Relaxed structures: Zn0.375Cd0.625S0.0625Se0.9375/AlAs0.5Sb0.5 on ZnS0.3125Te0.6875(110)

Each layer is strained to the substrate's lattice, and an alloy is one quasirandom cell.

Bulk Zn0.375Cd0.625S0.0625Se0.9375, strained in its (110) plane (10 Cd, 1 S, 15 Se and 6 Zn atoms), relaxed in r2SCAN+rVV10:
32
Lattice="8.2915 0 0 0 11.726 0 0 0 8.4539" pbc="T T T"
Zn 4.161 0.108 1.096
Zn 8.284 0.102 1.096
Cd 4.145 5.798 1.089
Zn 8.275 5.795 1.104
Se 2.077 10.501 1.065
Se 6.222 10.491 1.067
Se 1.95 4.346 1.183
Se 6.328 4.33 1.173
Se 4.158 1.589 3.053
Zn 2.035 2.854 3.133
Se 8.286 7.231 3.065
Cd 2.026 8.878 3.129
Cd 6.266 8.884 3.128
Se 8.278 1.463 3.179
Zn 6.255 2.911 3.192
Se 4.151 7.364 3.184
S 6.228 4.209 5.146
Zn 0 0.071 5.242
Cd 4.143 0.09 5.231
Se 2.075 4.219 5.164
Cd 4.21 5.744 5.239
Cd 8.239 5.762 5.25
Se 1.957 10.355 5.287
Se 6.332 10.357 5.287
Se 8.276 1.285 7.386
Cd 2.025 2.907 7.44
Cd 6.268 2.961 7.364
Se 4.152 7.289 7.376
Cd 2.025 8.846 7.449
Se 4.163 1.417 7.502
Se 8.284 7.151 7.512
Cd 6.267 8.856 7.451

Bulk AlAs0.5Sb0.5, strained in its (110) plane (16 Al, 8 As and 8 Sb atoms), relaxed in r2SCAN+rVV10:
32
Lattice="8.2915 0 0 0 11.726 0 0 0 8.4097" pbc="T T T"
Al 4.027 0.015 0.934
Al 0.011 5.752 0.947
Al 0.103 0.123 1.04
As 2.039 4.329 1.021
As 6.26 4.337 1.009
Al 4.144 5.64 1.042
As 2.028 10.322 1.002
Sb 6.246 10.313 1.012
Al 6.34 2.938 3.031
Al 2.066 8.923 3.024
As 0.043 1.515 3.113
Sb 4.121 1.51 3.125
Al 1.967 3.035 3.148
Sb 0.038 7.263 3.126
Sb 4.101 7.264 3.113
Al 6.217 8.803 3.156
Al 0.011 0.235 5.258
As 2.025 4.316 5.292
Sb 6.247 4.339 5.281
Al 4.013 5.748 5.258
Sb 2.04 10.304 5.287
Sb 6.258 10.314 5.302
Al 4.143 0.13 5.39
Al 0.116 5.86 5.375
As 0.03 1.521 7.392
As 4.109 1.536 7.406
Al 2.059 2.937 7.372
As 0.05 7.255 7.403
Sb 4.115 7.271 7.392
Al 6.348 8.679 7.365
Al 6.225 2.839 7.466
Al 1.96 8.8 7.472

A superlattice of the two layers (32 Al, 16 As, 20 Cd, 2 S, 16 Sb, 30 Se and 12 Zn atoms), relaxed in r2SCAN:
128
Lattice="8.2915 0 0 0 11.726 0 0 0 33.7272" pbc="T T T"
Zn -0.001 0.12 0.907
Zn 4.145 0.095 0.884
Zn 8.283 5.774 0.93
Se 2.05 10.395 0.981
Se 6.238 10.39 0.954
Se 1.936 4.198 1.052
Se 6.35 4.189 1.122
Cd 4.147 5.688 1.055
Se 4.159 1.42 2.985
Zn 2.031 2.685 3.041
Se 8.276 7.066 3.009
Cd 2.024 8.713 3.043
Cd 6.263 8.744 3.032
Se 8.279 1.299 3.124
Zn 6.26 2.743 3.157
Se 4.156 7.209 3.207
Se 2.074 4.058 5.074
S 6.226 4.052 5.102
Cd 8.242 5.608 5.198
Se 1.956 10.189 5.214
Se 6.335 10.204 5.207
Zn 0.008 11.644 5.192
Cd 4.139 11.659 5.175
Cd 4.205 5.586 5.253
Se 8.283 1.126 7.342
Cd 6.268 2.796 7.322
Se 4.156 1.257 7.449
Cd 2.026 2.763 7.37
Se 4.15 7.129 7.386
Cd 2.024 8.692 7.391
Cd 6.266 8.697 7.372
Se 8.285 6.99 7.46
Zn 8.276 5.634 9.509
Se 2.076 10.327 9.48
Se 6.221 10.326 9.453
Zn 4.158 11.668 9.496
Zn 8.287 11.66 9.507
Se 1.954 4.184 9.587
Se 6.328 4.168 9.587
Cd 4.147 5.651 9.564
Se 4.158 1.416 11.46
Zn 2.033 2.681 11.532
Se 8.286 7.08 11.467
Cd 6.269 8.748 11.537
Se 8.281 1.286 11.603
Zn 6.258 2.738 11.601
Cd 2.027 8.732 11.571
Se 4.157 7.215 11.666
Se 2.078 4.007 13.585
S 6.224 4.016 13.563
Cd 8.251 5.541 13.602
Cd 4.198 5.536 13.676
Se 1.968 10.193 13.748
Se 6.339 10.214 13.704
Zn 0.02 11.646 13.696
Cd 4.144 11.663 13.655
Se 0.014 1.251 15.834
Se 0.032 7.038 15.822
Se 4.135 1.345 15.91
Cd 6.26 2.95 15.909
Se 4.121 7.073 15.855
Cd 6.249 8.705 15.891
Cd 2.034 2.954 16.028
Cd 2.047 8.793 16.012
Al 0 5.848 17.937
Al 4.149 5.818 17.932
Al 4.049 0.086 17.967
Al 0.087 0.16 18.029
As 6.24 4.515 17.974
As 2.048 10.447 18.011
Sb 6.233 10.395 18.016
As 2.055 4.529 18.075
As 0.039 1.672 20.024
Al 6.333 3.097 19.972
Sb 4.099 7.417 20.023
Al 2.069 9.073 20.015
Sb 4.123 1.67 20.083
Al 1.973 3.191 20.137
Sb 0.042 7.419 20.076
Al 6.215 8.934 20.164
Al 0.008 0.394 22.183
Sb 6.25 4.484 22.231
Al 4.011 5.884 22.17
Al 4.143 0.28 22.346
As 2.022 4.459 22.276
Al 0.117 6.005 22.323
Sb 2.036 10.463 22.259
Sb 6.262 10.471 22.283
As 0.028 1.667 24.327
Al 2.058 3.079 24.345
Sb 4.117 7.42 24.304
Al 6.351 8.83 24.339
As 4.112 1.684 24.362
Al 6.227 2.99 24.418
As 0.052 7.403 24.355
Al 1.962 8.95 24.43
Al 4.029 0.167 26.298
Al 0.011 5.898 26.31
Al 0.096 0.271 26.385
As 2.04 4.481 26.389
As 6.257 4.486 26.371
Al 4.144 5.79 26.369
As 2.027 10.474 26.364
Sb 6.243 10.453 26.405
As 0.042 1.684 28.44
Al 6.333 3.1 28.403
Al 2.067 9.058 28.372
Sb 4.118 1.665 28.485
Al 1.971 3.2 28.522
Sb 0.041 7.399 28.494
Sb 4.092 7.39 28.453
Al 6.21 8.92 28.538
Al 0.003 0.371 30.545
Al 4.013 5.912 30.629
Sb 2.032 10.448 30.62
Al 4.143 0.263 30.734
As 2.016 4.48 30.682
Sb 6.246 4.505 30.665
Sb 6.261 10.454 30.667
Al 0.104 6.039 30.773
As 0.013 1.583 32.684
Al 2.043 2.971 32.667
Sb 4.132 7.47 32.732
As 4.125 1.638 32.75
Al 6.239 2.903 32.773
As 0.023 7.397 32.829
Al 1.949 8.91 32.775
Al 6.351 8.874 32.765
